Relaxed structures: P42/mnm GeO2(100) on P212121 As2O5(100)

6 cells of GeO2(100) on 1 of As2O5(100), with [001] along [010]; the film is strained by −1.6% and −1.7% in the plane and +1.7% along its normal. The learned potential PET-MAD placed the film on the substrate, for up to three pairs of terminations. DFT then relaxed up to 6 Å on each side of the interface, with the rest of the substrate held and the rest of the film rigid, and the same atoms of each slab alone.

The interface (32 As, 48 Ge and 176 O atoms), relaxed in r2SCAN+rVV10:
256
Lattice="8.477 0 0 0 8.6553 0 0 0 50.4" pbc="T T F"
O 7.46 2.212 6.526
O 1.593 1.236 7.421
O 4.351 1.168 7.472
O 1.888 8.498 7.621
As 8.322 1.661 7.76
As 5.561 5.019 7.793
O 4.284 3.909 8.389
O 8.014 0.108 8.486
As 4.475 2.191 8.698
O 4.971 6.494 8.747
O 6.882 4.634 8.868
O 0.086 2.736 9.093
As 1.028 7.979 9.12
O 6.08 2.087 9.359
O 2.28 6.628 9.374
O 8.324 6.819 9.705
O 3.3 2.152 9.98
As 3.882 6.777 9.995
As 7.144 3.337 10.083
O 4.11 8.427 10.343
O 1.429 0.397 10.364
O 8.43 4.377 10.959
O 5.777 3.91 11.129
As 2.971 0.901 11.233
As 8.202 6.02 11.211
O 7.524 2.022 11.31
O 4.021 5.786 11.353
O 6.591 6.431 11.568
O 1.916 2.174 12.038
O 4.447 1.439 12.151
O 0.958 6.446 12.255
As 0.282 1.867 12.43
As 5.522 5.154 12.367
O 2.687 8.304 12.507
O 0.039 0.206 12.709
O 4.277 4.122 13.193
O 6.922 4.696 13.402
As 4.519 2.456 13.492
As 1.291 7.803 13.52
O 5.162 6.545 13.578
O 0.182 2.88 13.761
O 6.151 2.177 13.911
O 2.326 6.505 14.308
O 8.294 7.207 14.458
O 3.315 2.217 14.642
As 7.186 3.476 14.7
As 3.958 6.784 14.728
O 1.555 0.368 14.818
O 4.2 8.449 15.027
O 8.438 4.534 15.51
O 5.794 3.959 15.719
As 2.948 0.852 15.838
As 8.197 6.199 15.809
O 7.553 2.111 15.895
O 4.056 5.776 16.079
O 6.565 6.478 16.229
O 1.912 2.151 16.626
O 4.421 1.448 16.776
As 0.28 1.872 17.046
As 5.529 5.18 17.017
O 0.924 6.438 16.96
O 2.683 8.287 17.136
O 0.039 0.206 17.345
O 4.277 4.122 17.828
O 6.922 4.696 18.037
As 4.519 2.456 18.127
O 5.162 6.545 18.213
As 1.291 7.803 18.155
O 0.182 2.88 18.397
O 6.151 2.177 18.547
O 2.326 6.505 18.944
O 8.294 7.207 19.093
O 3.315 2.217 19.277
As 7.186 3.476 19.335
As 3.958 6.784 19.363
O 1.555 0.368 19.453
O 4.2 8.449 19.662
O 8.427 4.533 20.115
O 5.774 4.002 20.313
As 8.209 6.188 20.435
As 2.942 0.838 20.462
O 7.525 2.143 20.58
O 4.095 5.886 20.792
O 6.608 6.491 20.943
O 1.9 2.116 21.253
O 4.394 1.439 21.468
O 1.004 6.329 21.51
As 0.282 1.746 21.638
As 5.543 5.179 21.672
O 2.685 8.226 21.675
O 0.07 0.093 21.837
O 4.287 4.097 22.43
O 6.947 4.529 22.561
As 4.667 2.481 22.749
As 1.33 7.662 22.713
O 0.266 2.605 23.104
O 5.328 6.309 23.128
O 6.216 2.18 23.253
O 2.559 6.486 23.456
O 0.006 7.223 23.723
O 1.62 0.482 23.859
As 7.511 3.542 23.908
O 4.302 8.577 23.891
O 3.561 2.382 24.127
As 4.086 6.836 24.139
O 0.26 4.796 24.179
As 3.05 0.822 24.637
As 0.066 6.208 25.222
O 7.291 2.869 25.428
O 4.148 6.713 25.768
O 7.056 6.802 25.754
O 1.48 6.867 25.889
O 2.752 4.274 26.213
O 2.898 0.634 26.288
O 5.541 4.54 26.268
O 5.583 0.338 26.365
O 0.025 0.378 26.407
O 0.028 4.863 26.583
Ge 7 3.862 27.117
Ge 7.048 8.202 27.066
Ge 4.203 3.929 27.269
Ge 1.289 8.12 27.276
Ge 4.33 8.143 27.291
Ge 1.429 3.923 27.364
O 0.002 2.901 27.912
O 5.615 2.877 27.989
O 2.83 7.35 27.992
O 2.832 2.903 28.121
O 5.678 7.211 28.061
O 8.414 7.235 28.119
O 1.423 0.772 28.646
O 7.05 0.772 28.634
O 4.186 5.158 28.629
O 4.224 0.757 28.665
O 7.028 5.044 28.659
O 1.444 5.151 28.687
Ge 8.457 1.649 29.429
Ge 5.654 1.666 29.446
Ge 2.823 1.659 29.502
Ge 2.819 6.04 29.525
Ge 5.659 5.989 29.463
Ge 8.432 5.997 29.48
O 4.244 2.542 30.324
O 1.383 2.552 30.295
O 7.066 2.564 30.285
O 1.399 6.893 30.314
O 4.237 6.89 30.303
O 7.042 6.852 30.346
O 2.815 0.381 30.881
O 5.643 0.379 30.867
O 8.465 0.374 30.856
O 2.817 4.713 30.871
O 5.628 4.71 30.865
O 8.472 4.716 30.869
Ge 1.402 3.841 31.71
Ge 4.228 3.841 31.71
Ge 7.053 3.841 31.71
Ge 1.402 8.168 31.71
Ge 4.228 8.168 31.71
Ge 7.053 8.168 31.71
O 2.815 2.999 32.578
O 5.641 2.999 32.578
O 8.466 2.999 32.578
O 2.815 7.326 32.578
O 5.641 7.326 32.578
O 8.466 7.326 32.578
O 1.402 0.836 33.079
O 4.228 0.836 33.079
O 7.053 0.836 33.079
O 1.402 5.163 33.079
O 4.228 5.163 33.079
O 7.053 5.163 33.079
Ge 2.815 1.677 33.948
Ge 5.641 1.677 33.948
Ge 8.466 1.677 33.948
Ge 2.815 6.004 33.948
Ge 5.641 6.004 33.948
Ge 8.466 6.004 33.948
O 1.402 2.52 34.815
O 4.228 2.52 34.815
O 7.053 2.52 34.815
O 1.402 6.848 34.815
O 4.228 6.848 34.815
O 7.053 6.848 34.815
O 2.815 0.356 35.318
O 5.64 0.356 35.318
O 8.466 0.356 35.318
O 2.815 4.683 35.318
O 5.64 4.683 35.318
O 8.466 4.683 35.318
Ge 1.402 3.841 36.186
Ge 4.228 3.841 36.186
Ge 7.053 3.841 36.186
Ge 1.402 8.168 36.186
Ge 4.228 8.168 36.186
Ge 7.053 8.168 36.186
O 2.815 2.999 37.054
O 5.641 2.999 37.054
O 8.466 2.999 37.054
O 2.815 7.326 37.054
O 5.641 7.326 37.054
O 8.466 7.326 37.054
O 1.402 0.836 37.555
O 4.228 0.836 37.555
O 7.053 0.836 37.555
O 1.402 5.163 37.555
O 4.228 5.163 37.555
O 7.053 5.163 37.555
Ge 2.815 1.677 38.425
Ge 5.641 1.677 38.425
Ge 8.466 1.677 38.425
Ge 2.815 6.004 38.425
Ge 5.641 6.004 38.425
Ge 8.466 6.004 38.425
O 1.402 2.544 39.267
O 4.228 2.544 39.267
O 7.053 2.544 39.267
O 1.402 6.872 39.267
O 4.228 6.872 39.267
O 7.053 6.872 39.267
O 2.816 0.378 39.826
O 5.642 0.378 39.826
O 8.467 0.378 39.826
O 2.816 4.706 39.826
O 5.642 4.706 39.826
O 8.467 4.706 39.826
Ge 1.403 3.836 40.664
Ge 4.229 3.836 40.664
Ge 7.054 3.836 40.664
Ge 1.403 8.164 40.664
Ge 4.229 8.164 40.664
Ge 7.054 8.164 40.664
O 2.816 2.899 41.463
O 5.641 2.899 41.463
O 8.467 2.899 41.463
O 2.816 7.226 41.463
O 5.641 7.226 41.463
O 8.467 7.226 41.463
O 1.403 0.664 42.134
O 4.229 0.664 42.134
O 7.055 0.664 42.134
O 1.403 4.992 42.134
O 4.229 4.992 42.134
O 7.055 4.992 42.134
Ge 2.814 1.746 42.894
Ge 5.639 1.746 42.894
Ge 8.465 1.746 42.894
Ge 2.814 6.074 42.894
Ge 5.639 6.074 42.894
Ge 8.465 6.074 42.894
O 1.4 2.288 43.87
O 4.226 2.288 43.87
O 7.052 2.288 43.87
O 1.4 6.615 43.87
O 4.226 6.615 43.87
O 7.052 6.615 43.87

The strained slab of P42/mnm GeO2(100) alone (48 Ge and 96 O atoms), relaxed in r2SCAN+rVV10:
144
Lattice="8.477 0 0 0 8.6553 0 0 0 30.72" pbc="T T F"
O 2.825 0.119 6.57
O 5.648 0.118 6.571
O 8.476 0.121 6.57
O 2.822 4.446 6.572
O 8.473 4.445 6.572
O 5.648 4.45 6.568
Ge 1.409 3.898 7.541
Ge 4.237 3.901 7.54
Ge 7.058 3.898 7.539
Ge 1.411 8.226 7.538
Ge 4.236 8.224 7.54
Ge 7.063 8.227 7.539
O 2.825 2.816 8.297
O 5.646 2.814 8.3
O 8.472 2.817 8.299
O 2.821 7.141 8.298
O 5.652 7.143 8.298
O 8.476 7.144 8.3
O 1.409 0.721 8.967
O 4.236 0.721 8.969
O 7.061 0.722 8.968
O 7.061 5.049 8.968
O 1.411 5.05 8.969
O 4.236 5.052 8.969
Ge 2.822 1.659 9.764
Ge 5.648 1.658 9.765
Ge 8.474 1.659 9.765
Ge 2.823 5.987 9.766
Ge 5.649 5.987 9.765
Ge 8.474 5.987 9.765
O 1.41 2.531 10.604
O 4.235 2.53 10.604
O 7.061 2.531 10.604
O 1.41 6.859 10.604
O 4.236 6.859 10.604
O 7.062 6.858 10.605
O 2.824 0.367 11.161
O 5.649 0.367 11.163
O 8.475 0.369 11.165
O 2.823 4.695 11.163
O 5.649 4.696 11.163
O 8.475 4.696 11.163
Ge 1.411 3.825 12.003
Ge 4.236 3.825 12.003
Ge 7.062 3.825 12.003
Ge 1.411 8.153 12.003
Ge 4.236 8.153 12.003
Ge 7.062 8.153 12.003
O 2.823 2.983 12.871
O 5.649 2.983 12.871
O 8.475 2.983 12.871
O 2.823 7.311 12.871
O 5.649 7.311 12.871
O 8.475 7.311 12.871
O 1.411 0.82 13.372
O 4.236 0.82 13.372
O 7.062 0.82 13.372
O 1.411 5.148 13.372
O 4.236 5.148 13.372
O 7.062 5.148 13.372
Ge 2.824 1.661 14.241
Ge 5.649 1.661 14.241
Ge 8.475 1.661 14.241
Ge 2.824 5.989 14.241
Ge 5.649 5.989 14.241
Ge 8.475 5.989 14.241
O 1.411 2.505 15.108
O 4.236 2.505 15.108
O 7.062 2.505 15.108
O 1.411 6.832 15.108
O 4.236 6.832 15.108
O 7.062 6.832 15.108
O 2.823 0.34 15.611
O 5.649 0.34 15.611
O 8.475 0.34 15.611
O 2.823 4.668 15.611
O 5.649 4.668 15.611
O 8.475 4.668 15.611
Ge 1.411 3.825 16.479
Ge 4.236 3.825 16.479
Ge 7.062 3.825 16.479
Ge 1.411 8.153 16.479
Ge 4.236 8.153 16.479
Ge 7.062 8.153 16.479
O 2.823 2.983 17.347
O 5.649 2.983 17.347
O 8.475 2.983 17.347
O 2.823 7.311 17.347
O 5.649 7.311 17.347
O 8.475 7.311 17.347
O 1.411 0.82 17.848
O 4.236 0.82 17.848
O 7.062 0.82 17.848
O 1.411 5.148 17.848
O 4.236 5.148 17.848
O 7.062 5.148 17.848
Ge 2.824 1.661 18.718
Ge 5.649 1.661 18.718
Ge 8.475 1.661 18.718
Ge 2.824 5.989 18.718
Ge 5.649 5.989 18.718
Ge 8.475 5.989 18.718
O 1.411 2.529 19.56
O 4.236 2.529 19.56
O 7.062 2.529 19.56
O 1.411 6.856 19.56
O 4.236 6.856 19.56
O 7.062 6.856 19.56
O 2.825 0.363 20.119
O 5.65 0.363 20.119
O 8.476 0.363 20.119
O 2.825 4.691 20.119
O 5.65 4.691 20.119
O 8.476 4.691 20.119
Ge 1.412 3.821 20.957
Ge 4.237 3.821 20.957
Ge 7.063 3.821 20.957
Ge 1.412 8.148 20.957
Ge 4.237 8.148 20.957
Ge 7.063 8.148 20.957
O 2.824 2.883 21.756
O 5.65 2.883 21.756
O 8.476 2.883 21.756
O 2.824 7.211 21.756
O 5.65 7.211 21.756
O 8.476 7.211 21.756
O 1.412 0.649 22.427
O 4.238 0.649 22.427
O 7.063 0.649 22.427
O 1.412 4.977 22.427
O 4.238 4.977 22.427
O 7.063 4.977 22.427
Ge 2.822 1.731 23.187
Ge 5.648 1.731 23.187
Ge 8.474 1.731 23.187
Ge 2.822 6.058 23.187
Ge 5.648 6.058 23.187
Ge 8.474 6.058 23.187
O 1.409 2.272 24.163
O 4.235 2.272 24.163
O 7.06 2.272 24.163
O 1.409 6.6 24.163
O 4.235 6.6 24.163
O 7.06 6.6 24.163

The interface (32 As, 48 Ge and 176 O atoms), relaxed in r2SCAN+rVV10:
256
Lattice="8.477 0 0 0 8.6553 0 0 0 51.84" pbc="T T F"
O 7.435 2.002 6.599
As 2.834 0.745 6.794
O 1.712 1.996 7.397
O 4.303 1.399 7.631
As 0.009 1.765 7.782
O 2.445 8.08 7.938
O 0.004 0.091 8.292
O 4.939 3.959 8.781
O 6.372 4.115 8.757
O 5.036 6.598 8.88
As 4.605 2.241 9.077
O 0.029 2.788 9.167
As 1.27 7.916 9.254
O 6.098 1.767 9.688
O 2.282 6.561 9.871
O 8.32 7.013 9.854
O 3.285 2.226 10.122
As 4.028 6.773 10.112
As 7.109 3.267 10.242
O 1.482 0.466 10.444
O 4.093 8.481 10.512
O 8.382 4.468 10.877
O 5.803 3.841 11.331
As 8.205 6.095 11.299
As 2.973 0.867 11.413
O 7.619 2.04 11.458
O 4.104 5.807 11.539
O 6.595 6.437 11.713
O 1.949 2.167 12.21
O 4.442 1.444 12.315
O 0.915 6.415 12.436
As 5.521 5.169 12.522
As 0.323 1.861 12.62
O 2.675 8.29 12.679
O 0.039 0.206 12.879
O 4.277 4.122 13.362
O 6.922 4.696 13.571
As 4.519 2.456 13.661
O 5.162 6.545 13.747
As 1.291 7.803 13.69
O 0.182 2.88 13.931
O 6.151 2.177 14.081
O 2.326 6.505 14.478
O 8.294 7.207 14.628
O 3.315 2.217 14.812
As 7.186 3.476 14.869
As 3.958 6.784 14.898
O 1.555 0.368 14.988
O 4.2 8.449 15.197
O 8.438 4.534 15.68
O 5.794 3.959 15.889
As 2.948 0.852 16.007
As 8.197 6.199 15.979
O 7.553 2.111 16.065
O 4.056 5.776 16.249
O 6.565 6.478 16.398
O 1.912 2.151 16.796
O 4.421 1.448 16.945
O 0.924 6.438 17.129
As 0.28 1.872 17.215
As 5.529 5.18 17.187
O 2.683 8.287 17.305
O 0.039 0.206 17.514
O 4.277 4.122 17.997
O 6.922 4.696 18.206
As 4.519 2.456 18.296
As 1.291 7.803 18.325
O 5.162 6.545 18.382
O 0.182 2.88 18.566
O 6.151 2.177 18.716
O 2.326 6.505 19.113
O 8.294 7.207 19.263
O 3.315 2.217 19.447
As 7.186 3.476 19.504
As 3.958 6.784 19.533
O 1.555 0.368 19.623
O 4.2 8.449 19.832
O 8.414 4.573 20.299
O 5.76 3.97 20.465
As 2.959 0.836 20.643
As 8.134 6.223 20.627
O 7.53 2.174 20.749
O 4.01 5.798 20.905
O 6.498 6.474 21.031
O 1.863 2.067 21.454
O 4.359 1.417 21.651
As 0.248 1.677 21.808
As 5.45 5.136 21.779
O 2.674 8.138 21.786
O 8.414 0.035 21.927
O 0.724 6.343 21.944
O 4.333 4.031 22.611
O 6.968 4.668 22.729
As 1.34 7.78 22.89
As 4.38 2.357 23.08
O 5.211 6.31 23.195
O 6.168 2.067 23.298
O 0.164 2.604 23.268
O 2.396 6.419 23.643
As 7.189 3.398 23.809
O 1.352 0.205 24.098
As 3.933 6.943 24.133
O 3.391 2.212 24.328
O 8.042 6.898 24.439
O 4.367 8.327 24.798
O 5.775 3.562 25.075
O 8.243 4.139 25.061
O 3.859 5.646 25.579
As 8.143 5.802 25.6
As 5.232 4.822 25.994
O 6.499 5.873 26.491
O 0.697 5.92 26.923
O 4.949 4.054 27.555
O 2.165 8.414 27.584
O 4.99 8.398 27.623
O 7.8 8.45 27.582
O 2.239 3.888 27.698
O 7.71 3.811 27.774
Ge 0.734 4.679 28.328
Ge 0.753 0.303 28.54
Ge 3.566 0.31 28.545
Ge 6.396 0.316 28.569
Ge 3.477 4.64 28.697
Ge 6.474 4.662 28.717
O 4.978 1.396 29.336
O 2.136 5.719 29.304
O 4.974 5.653 29.282
O 7.817 5.717 29.329
O 2.161 1.367 29.35
O 7.806 1.351 29.362
O 0.75 3.501 29.982
O 3.598 3.469 30.041
O 0.741 7.799 29.982
O 3.579 7.786 29.979
O 6.383 7.779 29.982
O 6.358 3.476 30.054
Ge 4.982 2.501 30.846
Ge 2.128 2.553 30.781
Ge 7.834 2.556 30.776
Ge 2.149 6.878 30.785
Ge 4.977 6.886 30.804
Ge 7.812 6.878 30.796
O 0.741 1.668 31.648
O 3.554 1.663 31.646
O 6.412 1.66 31.648
O 0.744 6.005 31.634
O 3.571 5.984 31.609
O 6.385 5.984 31.611
O 2.156 3.836 32.201
O 4.977 3.822 32.219
O 7.805 3.835 32.199
O 2.156 8.15 32.196
O 4.979 8.159 32.196
O 7.803 8.152 32.198
Ge 0.741 0.375 33.038
Ge 3.567 0.375 33.038
Ge 6.393 0.375 33.038
Ge 0.741 4.703 33.038
Ge 3.567 4.703 33.038
Ge 6.393 4.703 33.038
O 2.154 1.217 33.906
O 4.98 1.217 33.906
O 7.806 1.217 33.906
O 2.154 5.545 33.906
O 4.98 5.545 33.906
O 7.806 5.545 33.906
O 0.742 3.38 34.407
O 3.567 3.38 34.407
O 6.393 3.38 34.407
O 0.742 7.708 34.407
O 3.567 7.708 34.407
O 6.393 7.708 34.407
Ge 2.154 2.539 35.276
Ge 4.98 2.539 35.276
Ge 7.806 2.539 35.276
Ge 2.154 6.867 35.276
Ge 4.98 6.867 35.276
Ge 7.806 6.867 35.276
O 0.741 1.696 36.143
O 3.567 1.696 36.143
O 6.393 1.696 36.143
O 0.741 6.024 36.143
O 3.567 6.024 36.143
O 6.393 6.024 36.143
O 2.154 3.86 36.646
O 4.98 3.86 36.646
O 7.805 3.86 36.646
O 2.154 8.188 36.646
O 4.98 8.188 36.646
O 7.805 8.188 36.646
Ge 0.741 0.375 37.514
Ge 3.567 0.375 37.514
Ge 6.393 0.375 37.514
Ge 0.741 4.703 37.514
Ge 3.567 4.703 37.514
Ge 6.393 4.703 37.514
O 2.154 1.217 38.382
O 4.98 1.217 38.382
O 7.806 1.217 38.382
O 2.154 5.545 38.382
O 4.98 5.545 38.382
O 7.806 5.545 38.382
O 0.742 3.38 38.883
O 3.567 3.38 38.883
O 6.393 3.38 38.883
O 0.742 7.708 38.883
O 3.567 7.708 38.883
O 6.393 7.708 38.883
Ge 2.154 2.539 39.752
Ge 4.98 2.539 39.752
Ge 7.806 2.539 39.752
Ge 2.154 6.867 39.752
Ge 4.98 6.867 39.752
Ge 7.806 6.867 39.752
O 0.741 1.672 40.594
O 3.567 1.672 40.594
O 6.393 1.672 40.594
O 0.741 5.999 40.594
O 3.567 5.999 40.594
O 6.393 5.999 40.594
O 2.155 3.838 41.154
O 4.981 3.838 41.154
O 7.807 3.838 41.154
O 2.155 8.165 41.154
O 4.981 8.165 41.154
O 7.807 8.165 41.154
Ge 0.742 0.38 41.992
Ge 3.568 0.38 41.992
Ge 6.394 0.38 41.992
Ge 0.742 4.708 41.992
Ge 3.568 4.708 41.992
Ge 6.394 4.708 41.992
O 2.155 1.317 42.79
O 4.981 1.317 42.79
O 7.806 1.317 42.79
O 2.155 5.645 42.79
O 4.981 5.645 42.79
O 7.806 5.645 42.79
O 0.743 3.552 43.462
O 3.568 3.552 43.462
O 6.394 3.552 43.462
O 0.743 7.879 43.462
O 3.568 7.879 43.462
O 6.394 7.879 43.462
Ge 2.153 2.47 44.222
Ge 4.979 2.47 44.222
Ge 7.804 2.47 44.222
Ge 2.153 6.798 44.222
Ge 4.979 6.798 44.222
Ge 7.804 6.798 44.222
O 0.74 1.928 45.197
O 3.565 1.928 45.197
O 6.391 1.928 45.197
O 0.74 6.256 45.197
O 3.565 6.256 45.197
O 6.391 6.256 45.197
